Relaxed structures: P-3m1 La2O3(0001) on P63/m Ca5P3O12F(11-20)

8 cells of La2O3(0001) on 1 of Ca5P3O12F(11-20), with [1-100] along [0001]; the film is strained by +2.8% and +0.9% in the plane and −2.4% along its normal. The learned potential PET-MAD placed the film on the substrate, for up to three pairs of terminations. DFT then relaxed up to 6 Å on each side of the interface, with the rest of the substrate held and the rest of the film rigid, and the same atoms of each slab alone.

The strained slab of P-3m1 La2O3(0001) alone (48 La and 72 O atoms), relaxed in r2SCAN+rVV10:
120
Lattice="6.8595 0 0 0 16.1424 0 0 0 30.24" pbc="T T F"
O 5.552 0.084 7.225
O 5.558 4.11 7.24
O 2.128 6.14 7.243
O 2.123 10.17 7.222
O 2.138 2.102 7.341
O 5.568 8.147 7.345
O 5.562 12.192 7.3
O 2.131 14.2 7.299
La 3.261 0.074 7.84
La 6.671 2.098 7.817
La 3.27 4.141 7.839
La 6.699 6.108 7.841
La 3.241 8.153 7.818
La 6.693 10.178 7.84
La 3.248 12.17 7.827
La 6.678 14.223 7.827
O 0.982 0.06 9.286
O 4.5 2.091 9.302
O 0.983 4.168 9.285
O 4.412 6.079 9.285
O 1.075 8.164 9.301
O 4.409 10.19 9.287
O 1.037 12.143 9.297
O 4.467 14.25 9.296
La 5.622 0.08 10.721
La 2.187 2.097 10.723
La 5.617 4.111 10.729
La 2.188 6.138 10.729
La 5.617 8.153 10.722
La 2.192 10.17 10.721
La 5.617 12.187 10.723
La 2.188 14.204 10.723
O 3.299 0.086 11.344
O 3.303 4.105 11.35
O 6.733 6.145 11.348
O 6.728 10.162 11.345
O 6.759 2.101 11.358
O 3.33 8.147 11.358
O 3.321 12.198 11.351
O 6.75 14.193 11.351
O 5.625 0.08 13.134
O 2.195 2.098 13.134
O 5.625 4.115 13.134
O 2.195 6.133 13.134
O 5.625 8.151 13.134
O 2.195 10.169 13.134
O 5.625 12.187 13.134
O 2.195 14.204 13.134
La 3.32 0.08 13.761
La 6.75 2.098 13.761
La 3.32 4.115 13.761
La 6.75 6.133 13.761
La 3.32 8.151 13.761
La 6.75 10.169 13.761
La 3.32 12.187 13.761
La 6.75 14.204 13.761
O 1.047 0.078 15.21
O 4.476 2.096 15.21
O 1.047 4.114 15.21
O 4.476 6.132 15.21
O 1.047 8.149 15.21
O 4.476 10.167 15.21
O 1.047 12.185 15.21
O 4.476 14.203 15.21
La 5.636 0.08 16.66
La 2.207 2.098 16.66
La 5.636 4.116 16.66
La 2.207 6.134 16.66
La 5.636 8.152 16.66
La 2.207 10.169 16.66
La 5.636 12.187 16.66
La 2.207 14.205 16.66
O 3.331 0.079 17.288
O 6.76 2.097 17.288
O 3.331 4.115 17.288
O 6.76 6.133 17.288
O 3.331 8.151 17.288
O 6.76 10.168 17.288
O 3.331 12.186 17.288
O 6.76 14.204 17.288
O 5.642 0.08 19.052
O 2.212 2.098 19.052
O 5.642 4.116 19.052
O 2.212 6.134 19.052
O 5.642 8.152 19.052
O 2.212 10.169 19.052
O 5.642 12.187 19.052
O 2.212 14.205 19.052
La 3.331 0.079 19.696
La 6.761 2.097 19.696
La 3.331 4.115 19.696
La 6.761 6.133 19.696
La 3.331 8.151 19.696
La 6.761 10.168 19.696
La 3.331 12.186 19.696
La 6.761 14.204 19.696
O 1.076 0.081 21.146
O 4.506 2.099 21.146
O 1.076 4.117 21.146
O 4.506 6.135 21.146
O 1.076 8.152 21.146
O 4.506 10.17 21.146
O 1.076 12.188 21.146
O 4.506 14.206 21.146
La 5.744 0.08 22.654
La 2.314 2.098 22.654
La 5.744 4.116 22.654
La 2.314 6.133 22.654
La 5.744 8.151 22.654
La 2.314 10.169 22.654
La 5.744 12.187 22.654
La 2.314 14.205 22.654
O 3.419 0.078 23.235
O 6.849 2.096 23.235
O 3.419 4.114 23.235
O 6.849 6.131 23.235
O 3.419 8.149 23.235
O 6.849 10.167 23.235
O 3.419 12.185 23.235
O 6.849 14.203 23.235
